Relaxed point defects in InSbS3 (Pnma)

Each is one defect in a periodic cell, named by the atoms that it adds and removes. Nearby atoms may have rearranged, and its site needn't be the most stable one. Unless it was free, the lattice is the bulk crystal's, which may come from another functional.

One interstitial Be atom (BeIn12S36Sb12, charge +2), loosely relaxed in r2SCAN+rVV10:
61
Lattice="9.3254 -3.824 0 0 -11.4719 0 0 0 -13.2766" pbc="T T T"
S 6.152 -10.504 -13.063
S 6.144 -2.904 -13.065
In 1.553 -2.873 -12.855
In 1.52 -10.438 -12.787
In 1.515 -6.74 -12.784
S 6.396 -6.719 -12.663
S 0.03 -8.591 -11.741
S 9.285 -8.452 -11.711
S 9.27 -4.926 -11.721
Be 8.078 -6.688 -11.4
Sb 4.418 -8.586 -11.276
Sb 4.411 -4.769 -11.293
Sb 4.365 -12.417 -11.18
S 2.842 -6.677 -10.555
S 2.828 -2.866 -10.552
S 2.789 -10.533 -10.54
S 7.537 -14.342 -9.384
S 7.535 -10.497 -9.385
S 7.641 -6.692 -9.356
Sb 9.051 -12.416 -8.648
Sb 9.15 -8.671 -8.537
Sb 9.147 -4.694 -8.54
S 4.628 -12.41 -8.201
S 4.638 -8.554 -8.157
S 4.653 -4.8 -8.156
In 6.075 -10.51 -7.21
In 6.097 -6.682 -7.196
In 6.077 -2.847 -7.212
S 1.405 -10.554 -6.851
S 1.458 -6.684 -6.852
S 1.419 -2.847 -6.862
S 7.836 -12.411 -6.408
S 7.823 -8.575 -6.396
S 7.821 -4.796 -6.395
In 3.223 -12.445 -6.056
In 3.153 -8.694 -6.104
In 3.145 -4.702 -6.107
S 4.636 -10.523 -5.09
S 4.582 -6.71 -5.078
S 4.649 -2.89 -5.09
Sb 0.208 -10.537 -4.591
Sb 0.229 -6.698 -4.622
Sb 0.235 -2.86 -4.57
S 1.765 -8.616 -3.895
S 1.791 -4.779 -3.881
S 1.79 -0.949 -3.867
S 6.463 -12.435 -2.752
S 6.495 -8.6 -2.826
S 6.484 -4.789 -2.827
Sb 4.879 -6.701 -2.591
Sb 4.917 -10.529 -2
Sb 4.915 -2.866 -2.001
S 9.317 -6.709 -1.593
S 0.009 -10.539 -1.532
S 0.005 -6.692 -1.535
In 7.867 -8.615 -0.596
In 7.875 -4.793 -0.607
In 7.884 -12.436 -0.544
S 3.277 -8.581 -0.257
S 3.215 -4.811 -0.259
S 3.22 -12.396 -0.239

One interstitial Be atom (BeIn12S36Sb12), relaxed in r2SCAN+rVV10:
61
Lattice="9.3254 -3.824 0 0 -11.4719 0 0 0 -13.2766" pbc="T T T"
S 6.057 -10.511 -13.108
S 6.138 -2.819 -13.102
S 5.892 -6.727 -13.044
In 1.482 -10.39 -12.771
In 1.339 -6.594 -12.791
In 1.319 -2.802 -12.742
Be 4.187 -7.73 -12.115
S 9.304 -12.361 -11.782
S 9.21 -8.549 -11.767
S 9.279 -4.665 -11.776
Sb 4.284 -4.668 -11.283
Sb 4.268 -12.507 -11.18
S 2.938 -6.648 -10.758
Sb 5.048 -9.48 -10.631
S 2.799 -10.591 -10.504
S 2.65 -2.892 -10.468
S 7.581 -14.291 -9.393
S 7.563 -6.685 -9.413
S 7.7 -10.529 -9.326
Sb 9.096 -4.744 -8.703
Sb 9.214 -12.434 -8.558
Sb 9.172 -8.563 -8.637
S 4.717 -12.373 -8.189
S 4.716 -8.587 -8.189
S 4.683 -4.754 -8.226
In 6.195 -10.506 -7.16
In 6.168 -6.619 -7.229
In 6.128 -2.847 -7.242
S 1.5 -6.693 -6.871
S 1.513 -2.847 -6.865
S 1.511 -10.529 -6.834
S 7.921 -12.424 -6.379
S 7.918 -8.561 -6.418
S 7.91 -4.751 -6.438
In 3.275 -12.427 -6.067
In 3.252 -4.759 -6.102
In 3.217 -8.605 -6.041
S 4.69 -6.686 -5.153
S 4.679 -10.493 -5.093
S 4.711 -2.874 -5.119
Sb 0.273 -10.518 -4.576
Sb 0.264 -6.664 -4.61
Sb 0.277 -2.849 -4.644
S 1.802 -8.576 -3.862
S 1.823 -4.753 -3.885
S 1.832 -0.956 -3.862
S 6.428 -12.374 -2.795
S 6.337 -8.546 -2.78
S 6.402 -4.761 -2.754
Sb 4.776 -6.652 -2.063
Sb 4.826 -10.492 -2.042
Sb 4.881 -2.818 -2.018
S 0.009 -10.461 -1.614
S 9.222 -10.432 -1.623
S 9.181 -6.65 -1.567
In 7.864 -12.388 -0.611
In 7.754 -8.566 -0.583
In 7.872 -4.659 -0.621
S 3.097 -8.488 -0.417
S 3.12 -4.638 -0.291
S 3.141 -12.416 -0.225

One interstitial Be atom (BeIn12S36Sb12, charge +1, atomic moments summing to 0.5 μB), loosely relaxed in r2SCAN+rVV10:
61
Lattice="9.3254 -3.824 0 0 -11.4719 0 0 0 -13.2766" pbc="T T T"
S 6.089 -10.524 -13.064
S 6.088 -2.87 -13.063
In 1.504 -2.872 -12.885
In 1.464 -10.45 -12.787
In 1.477 -6.733 -12.787
S 6.393 -6.714 -12.584
S 9.23 -4.919 -11.751
S 9.321 -12.405 -11.749
S 9.253 -8.462 -11.741
Be 8.081 -6.691 -11.354
Sb 4.335 -12.418 -11.265
Sb 4.404 -8.59 -11.266
Sb 4.39 -4.757 -11.268
S 2.765 -10.527 -10.558
S 2.818 -6.675 -10.553
S 2.784 -2.862 -10.579
S 7.6 -14.346 -9.386
S 7.594 -10.498 -9.38
S 7.7 -6.694 -9.309
Sb 9.105 -12.417 -8.648
Sb 9.208 -8.669 -8.494
Sb 9.212 -4.695 -8.504
S 4.658 -12.41 -8.216
S 4.671 -8.584 -8.215
S 4.683 -4.772 -8.217
In 6.112 -10.516 -7.24
In 6.082 -6.681 -7.204
In 6.108 -2.844 -7.245
S 1.474 -10.534 -6.859
S 1.486 -6.686 -6.863
S 1.481 -2.874 -6.862
S 7.878 -12.416 -6.418
S 7.864 -8.59 -6.385
S 7.86 -4.778 -6.401
In 3.262 -12.443 -6.065
In 3.256 -8.632 -6.078
In 3.249 -4.769 -6.08
S 4.689 -10.528 -5.109
S 4.679 -6.711 -5.111
S 4.696 -2.885 -5.109
Sb 0.248 -10.532 -4.609
Sb 0.266 -6.696 -4.625
Sb 0.261 -2.872 -4.59
S 1.801 -8.617 -3.897
S 1.82 -4.779 -3.883
S 1.819 -0.954 -3.879
S 6.468 -12.431 -2.772
S 6.368 -8.583 -2.766
S 6.369 -4.808 -2.773
Sb 4.679 -6.71 -2.204
Sb 4.896 -10.532 -2.049
Sb 4.906 -2.866 -2.047
S 9.274 -6.71 -1.623
S 9.29 -14.365 -1.538
S 9.292 -10.511 -1.54
In 7.841 -12.429 -0.55
In 7.806 -8.608 -0.62
In 7.805 -4.802 -0.631
S 3.153 -12.395 -0.258
S 3.24 -8.574 -0.271
S 3.186 -4.814 -0.264
